Relaxed surfaces of PdC2Na2 (P-3m1)

Miller indices refer to the conventional cell with roughly a = 4.4 Å, c = 5.3 Å. A slab's termination, or an adsorbate's site, needn't be the most stable one. Unless it was free, the lattice is the bulk crystal's, which may come from another functional.

A (10-10) slab (8 C, 8 Na and 4 Pd atoms), relaxed in r2SCAN:
20
Lattice="4.4395 0 0 0 5.2457 0 0 0 28.9174" pbc="T T F"
Na 0 3.615 7.607
Pd 2.22 0.096 8.631
C 2.22 2.09 8.646
C 2.22 3.35 8.676
Na 0 1.417 10.008
Na 2.22 3.809 11.225
C 0 1.987 12.546
C 0 3.245 12.54
Pd 0 5.238 12.553
Na 2.22 1.495 13.809
Na 0 3.75 15.108
Pd 2.22 0.007 16.365
C 2.22 2 16.377
C 2.22 3.259 16.371
Na 0 1.437 17.693
Na 2.22 3.829 18.909
C 0 1.896 20.241
C 0 3.155 20.272
Pd 0 5.15 20.286
Na 2.22 1.63 21.31

A (11-20) slab (12 C, 12 Na and 6 Pd atoms), relaxed in r2SCAN:
30
Lattice="5.2457 0 0 0 7.6895 0 0 0 25.9188" pbc="T T F"
Pd 0 3.845 7.439
C 3.248 3.768 7.47
C 1.998 3.922 7.47
Na 1.637 1.533 7.564
Na 3.609 6.157 7.564
Pd 0 0 9.526
C 3.252 0.029 9.537
C 1.994 7.66 9.537
Na 3.897 2.644 9.681
Na 1.349 5.046 9.681
Na 1.511 1.298 11.776
Na 3.735 6.391 11.776
C 1.994 3.85 11.945
C 3.252 3.84 11.945
Pd 0 3.845 11.965
Pd 0 0 13.954
C 1.994 0.005 13.974
C 3.252 7.684 13.974
Na 3.735 2.546 14.143
Na 1.511 5.143 14.143
Na 1.349 1.201 16.238
Na 3.897 6.488 16.238
Pd 0 3.845 16.392
C 1.994 3.815 16.382
C 3.252 3.874 16.382
C 1.998 0.077 18.449
Na 3.609 2.312 18.355
Na 1.637 5.377 18.355
C 3.248 7.612 18.449
Pd 0 0 18.48
